Relaxed crystal structures

TlTa2Te4 (R-3m), relaxed in r2SCAN+rVV10:
{"group": "R-3m", "cell": {"a": 3.665, "c": 52.01}, "sites": [["Tl", "3a", 0, 0, 0], ["Ta", "6c", 0, 0, 0.4331], ["Te", "6c", 0, 0, 0.0647], ["Te", "6c", 0, 0, 0.1345]]}

ZrTaTe6 (Pm), relaxed in r2SCAN+rVV10:
{"group": "Pm", "cell": {"a": 5.896, "b": 3.833, "c": 10.102, "beta": 97.8}, "sites": [["Zr", "1a", 0.288, 0, 0.668], ["Ta", "1b", 0.7091, 0.5, 0.3301], ["Te", "1a", 0.7586, 0, 0.5422], ["Te", "1a", 0.4316, 0, 0.1691], ["Te", "1a", 0.9113, 0, 0.1684], ["Te", "1b", 0.2353, 0.5, 0.4439], ["Te", "1b", 0.5743, 0.5, 0.8343], ["Te", "1b", 0.0821, 0.5, 0.8372]]}

HfTaTe6 (Pm), relaxed in r2SCAN+rVV10:
{"group": "Pm", "cell": {"a": 5.894, "b": 3.826, "c": 10.066, "beta": 97.85}, "sites": [["Hf", "1a", 0.288, 0, 0.668], ["Ta", "1b", 0.7092, 0.5, 0.3303], ["Te", "1a", 0.7589, 0, 0.5429], ["Te", "1a", 0.431, 0, 0.1688], ["Te", "1a", 0.9114, 0, 0.168], ["Te", "1b", 0.2358, 0.5, 0.4461], ["Te", "1b", 0.5738, 0.5, 0.8323], ["Te", "1b", 0.0815, 0.5, 0.835]]}

TaNbTe6 (Pm), relaxed in r2SCAN+rVV10:
{"group": "Pm", "cell": {"a": 6.174, "b": 3.67, "c": 10.089, "beta": 101.77}, "sites": [["Nb", "1a", 0.289, 0, 0.667], ["Ta", "1b", 0.7892, 0.5, 0.3122], ["Te", "1a", 0.8146, 0, 0.5294], ["Te", "1a", 0.484, 0, 0.1654], ["Te", "1a", 0.9679, 0, 0.1512], ["Te", "1b", 0.2586, 0.5, 0.4479], ["Te", "1b", 0.5932, 0.5, 0.8168], ["Te", "1b", 0.1088, 0.5, 0.8288]]}

ZrTaTe6 (P-1), relaxed in r2SCAN+rVV10:
{"group": "P-1", "cell": {"a": 5.905, "b": 7.696, "c": 10.069, "alpha": 89.98, "beta": 97.89, "gamma": 90.01}, "sites": [["Zr", "2i", 0.2889, 0.1253, 0.6687], ["Ta", "2i", 0.2886, 0.6232, 0.6689], ["Te", "2i", 0.2378, 0.3806, 0.4506], ["Te", "2i", 0.2384, 0.8676, 0.4516], ["Te", "2i", 0.5697, 0.3818, 0.8332], ["Te", "2i", 0.5716, 0.8666, 0.8301], ["Te", "2i", 0.0857, 0.3818, 0.8343], ["Te", "2i", 0.0845, 0.8665, 0.8333]]}

ZrTaTe6 (P-1), relaxed in r2SCAN:
{"group": "P-1", "cell": {"a": 5.934, "b": 7.756, "c": 10.298, "alpha": 89.94, "beta": 97.65, "gamma": 90.01}, "sites": [["Zr", "2i", 0.2877, 0.1253, 0.6656], ["Ta", "2i", 0.2874, 0.6232, 0.6657], ["Te", "2i", 0.2386, 0.3809, 0.4526], ["Te", "2i", 0.2391, 0.8674, 0.4537], ["Te", "2i", 0.5659, 0.3819, 0.8267], ["Te", "2i", 0.5677, 0.866, 0.8234], ["Te", "2i", 0.0841, 0.3819, 0.8272], ["Te", "2i", 0.0821, 0.8659, 0.8254]]}

ZrTaTe6 (P21/m), relaxed in r2SCAN+rVV10:
{"group": "P2_1/m", "cell": {"a": 11.617, "b": 3.803, "c": 10.821, "beta": 106.25}, "sites": [["Zr", "2e", 0.1776, 0.25, 0.9509], ["Ta", "2e", 0.3027, 0.75, 0.3731], ["Te", "2e", 0.1004, 0.75, 0.1259], ["Te", "2e", 0.125, 0.75, 0.7377], ["Te", "2e", 0.359, 0.75, 0.9182], ["Te", "2e", 0.3663, 0.25, 0.2086], ["Te", "2e", 0.1412, 0.25, 0.4272], ["Te", "2e", 0.4108, 0.25, 0.5696]]}

ZrTaTe6 (P21/m), relaxed in r2SCAN+rVV10:
{"group": "P2_1/m", "cell": {"a": 11.771, "b": 3.834, "c": 10.166, "beta": 98.67}, "sites": [["Zr", "2e", 0.1472, 0.25, 0.1731], ["Ta", "2e", 0.3555, 0.75, 0.8378], ["Te", "2e", 0.1241, 0.75, 0.9508], ["Te", "2e", 0.046, 0.75, 0.3406], ["Te", "2e", 0.2911, 0.75, 0.3402], ["Te", "2e", 0.3859, 0.25, 0.0493], ["Te", "2e", 0.2136, 0.25, 0.677], ["Te", "2e", 0.4542, 0.25, 0.6746]]}
